Relaxed crystal structures

MgMn3O4 (Pm-3m), relaxed in r2SCAN+U:
{"group": "Pm-3m", "cell": {"a": 4.395}, "sites": [["Mg", "1a", 0, 0, 0], ["Mn", "3c", 0, 0.5, 0.5], ["O", "1b", 0.5, 0.5, 0.5], ["O", "3d", 0.5, 0, 0]]}

Mn2GaO4 (Imma), relaxed in r2SCAN+U:
{"group": "Imma", "cell": {"a": 5.869, "b": 5.852, "c": 8.983}, "sites": [["Mn", "4e", 0, 0.25, 0.8791], ["Mn", "4b", 0, 0, 0.5], ["Ga", "4c", 0.25, 0.25, 0.25], ["O", "8h", 0, 0.4722, 0.254], ["O", "8i", 0.2797, 0.25, 0.0185]]}
